Relaxed structures: P-3m1 Ti2O(10-10) on Ccce AuSn4(010)

6 cells of Ti2O(10-10) on 2 of AuSn4(010), with [0001] along [101]; the film is strained by +4.3% and −4.2% in the plane and +0.5% along its normal. The learned potential PET-MAD placed the film on the substrate, for up to three pairs of terminations. DFT then relaxed up to 6 Å on each side of the interface, with the rest of the substrate held and the rest of the film rigid, and the same atoms of each slab alone.

The interface (8 Au, 30 O, 32 Sn and 60 Ti atoms), relaxed in r2SCAN+rVV10:
130
Lattice="6.5157 6.5326 0 -6.5157 6.5326 0 0 0 38.4" pbc="T T F"
Au -0.003 6.525 7.643
Au -0.003 13.058 7.643
Sn -4.662 4.696 8.023
Sn 1.854 4.696 8.023
Sn -1.86 8.356 8.028
Sn 4.655 8.356 8.028
Sn 1.808 1.851 8.084
Sn -1.818 4.671 8.088
Sn 1.807 8.383 8.084
Sn -1.818 11.204 8.088
Sn 1.076 1.083 10.889
Sn -2.182 2.194 10.919
Sn -4.335 4.349 10.92
Sn 2.18 4.349 10.92
Sn -1.073 5.458 10.89
Sn 5.443 5.458 10.89
Sn 1.076 7.616 10.889
Sn -2.182 8.726 10.919
Au 0 3.266 12.443
Au -3.258 6.533 12.443
Au 3.258 6.533 12.443
Au 0 9.799 12.443
Sn -2.219 4.302 13.825
Sn 2.225 8.738 13.814
Sn 4.272 4.339 13.903
Sn 1.08 5.394 14.125
Sn -4.33 8.634 14.07
Sn 0.947 12.025 14.129
Sn -1.142 7.665 14.156
Sn -1.143 1.147 14.282
Sn -1.506 5.101 16.504
Sn 4.124 5.719 16.481
Sn 1.86 7.973 16.54
Sn -4.182 7.094 16.64
Sn 0.497 11.121 16.949
Sn 1.317 4.868 17.342
Sn -0.986 7.941 17.346
Sn -0.516 1.295 17.452
Au -3.053 9.684 17.614
Au -3.444 3.654 17.737
Ti 2.995 7.1 19.027
Ti -0.594 3.769 19.07
Ti -2.56 6.023 19.072
Ti 0.864 9.262 19.125
Ti -1.452 11.583 19.096
Ti -4.722 8.249 19.173
Ti -5.276 5.479 19.858
Ti 0.16 6.517 19.883
Ti 2.312 4.381 19.964
Ti -1.96 8.708 19.985
Ti -0.942 1.088 20.156
Ti -3.095 3.247 20.21
O 2.076 6.285 20.74
O -3.384 5.223 20.802
O -5.517 7.366 20.827
O -0.059 8.448 20.776
O -2.258 10.651 20.763
O -1.186 3.014 20.88
Ti 0.748 2.828 21.649
Ti -1.404 4.992 21.626
Ti 3.998 6.059 21.638
Ti -3.563 7.16 21.629
Ti 1.867 8.198 21.64
Ti -0.313 10.424 21.602
Ti -4.221 4.348 22.528
Ti 1.238 5.436 22.507
Ti -6.379 6.505 22.531
Ti -0.935 7.615 22.503
Ti -3.108 9.78 22.493
Ti -2.037 2.156 22.611
O -4.436 6.296 23.342
O -1.174 9.557 23.339
O -0.075 1.932 23.369
O -2.263 4.132 23.366
O 3.165 5.186 23.354
O 0.986 7.373 23.354
Ti -0.328 3.891 24.215
Ti -2.5 6.062 24.207
Ti 2.923 7.136 24.217
Ti -4.669 8.236 24.211
Ti 0.755 9.322 24.206
Ti -1.416 11.493 24.206
Ti -0.959 1.047 25.048
Ti -3.131 3.225 25.048
Ti 2.298 4.314 25.048
Ti -5.303 5.402 25.048
Ti 0.127 6.491 25.048
Ti -2.045 8.669 25.048
O -1.2 3.018 25.915
O -3.372 5.195 25.915
O 2.057 6.284 25.915
O -5.544 7.373 25.915
O -0.115 8.462 25.915
O -2.287 10.639 25.915
Ti 0.726 2.782 26.779
Ti -1.446 4.96 26.779
Ti 3.984 6.048 26.779
Ti -3.618 7.137 26.779
Ti 1.812 8.226 26.779
Ti -0.36 10.404 26.779
Ti -2.072 2.134 27.579
Ti -4.244 4.312 27.579
Ti 1.186 5.401 27.579
Ti -6.416 6.489 27.579
Ti -0.986 7.578 27.579
Ti -3.158 9.755 27.579
O -0.13 1.914 28.474
O -2.302 4.091 28.474
O 3.127 5.18 28.474
O -4.474 6.269 28.474
O 0.956 7.358 28.474
O -1.216 9.535 28.474
Ti -0.364 3.869 29.384
Ti -2.536 6.046 29.384
Ti 2.894 7.135 29.384
Ti -4.708 8.224 29.384
Ti 0.722 9.312 29.384
Ti -1.45 11.49 29.384
Ti -0.919 1.131 30.147
Ti -3.091 3.309 30.147
Ti 2.339 4.398 30.147
Ti -5.263 5.487 30.147
Ti 0.167 6.575 30.147
Ti -2.005 8.753 30.147
O -1.341 2.881 30.821
O -3.513 5.059 30.821
O 1.916 6.147 30.821
O -5.685 7.236 30.821
O -0.256 8.325 30.821
O -2.427 10.502 30.821

The strained slab of P-3m1 Ti2O(10-10) alone (30 O and 60 Ti atoms), relaxed in r2SCAN+rVV10:
90
Lattice="6.5157 6.5326 0 -6.5157 6.5326 0 0 0 25.6" pbc="T T F"
Ti -0.353 3.861 6.935
Ti -2.525 6.039 6.935
Ti 2.905 7.128 6.935
Ti -4.697 8.217 6.935
Ti 0.733 9.305 6.935
Ti -1.439 11.483 6.935
Ti -0.933 1.104 7.781
Ti -3.105 3.282 7.781
Ti 2.325 4.37 7.781
Ti -5.277 5.459 7.781
Ti 0.153 6.548 7.781
Ti -2.019 8.725 7.781
O -1.18 3.033 8.599
O -3.352 5.21 8.599
O 2.078 6.299 8.599
O -5.524 7.388 8.599
O -0.094 8.476 8.599
O -2.266 10.654 8.598
Ti 0.771 2.81 9.437
Ti -1.401 4.987 9.437
Ti 4.029 6.076 9.437
Ti -3.573 7.165 9.437
Ti 1.857 8.254 9.437
Ti -0.315 10.431 9.437
Ti -2.032 2.174 10.319
Ti -4.204 4.352 10.319
Ti 1.225 5.441 10.319
Ti -6.376 6.53 10.32
Ti -0.946 7.618 10.319
Ti -3.118 9.796 10.319
O -0.093 1.942 11.147
O -2.265 4.12 11.147
O 3.164 5.208 11.147
O -4.437 6.297 11.147
O 0.992 7.386 11.147
O -1.179 9.564 11.147
Ti -0.33 3.888 12.009
Ti -2.502 6.066 12.009
Ti 2.928 7.155 12.009
Ti -4.673 8.243 12.009
Ti 0.756 9.332 12.009
Ti -1.416 11.51 12.009
Ti -0.963 1.053 12.842
Ti -3.135 3.231 12.842
Ti 2.295 4.319 12.842
Ti -5.307 5.408 12.842
Ti 0.123 6.497 12.842
Ti -2.049 8.675 12.842
O -1.204 3.024 13.709
O -3.376 5.201 13.709
O 2.054 6.29 13.709
O -5.548 7.379 13.709
O -0.118 8.467 13.709
O -2.29 10.645 13.709
Ti 0.723 2.788 14.574
Ti -1.449 4.966 14.574
Ti 3.981 6.054 14.574
Ti -3.621 7.143 14.574
Ti 1.809 8.232 14.574
Ti -0.363 10.409 14.574
Ti -2.075 2.14 15.373
Ti -4.247 4.318 15.373
Ti 1.182 5.406 15.373
Ti -6.419 6.495 15.373
Ti -0.989 7.584 15.373
Ti -3.161 9.761 15.373
O -0.134 1.92 16.268
O -2.306 4.097 16.268
O 3.124 5.186 16.268
O -4.478 6.275 16.268
O 0.952 7.364 16.268
O -1.22 9.541 16.268
Ti -0.368 3.874 17.178
Ti -2.54 6.052 17.178
Ti 2.89 7.141 17.178
Ti -4.712 8.23 17.178
Ti 0.718 9.318 17.178
Ti -1.454 11.496 17.178
Ti -0.922 1.137 17.942
Ti -3.094 3.315 17.942
Ti 2.336 4.404 17.942
Ti -5.266 5.492 17.942
Ti 0.164 6.581 17.942
Ti -2.008 8.759 17.942
O -1.345 2.887 18.616
O -3.517 5.065 18.616
O 1.913 6.153 18.616
O -5.689 7.242 18.616
O -0.259 8.331 18.616
O -2.431 10.508 18.616
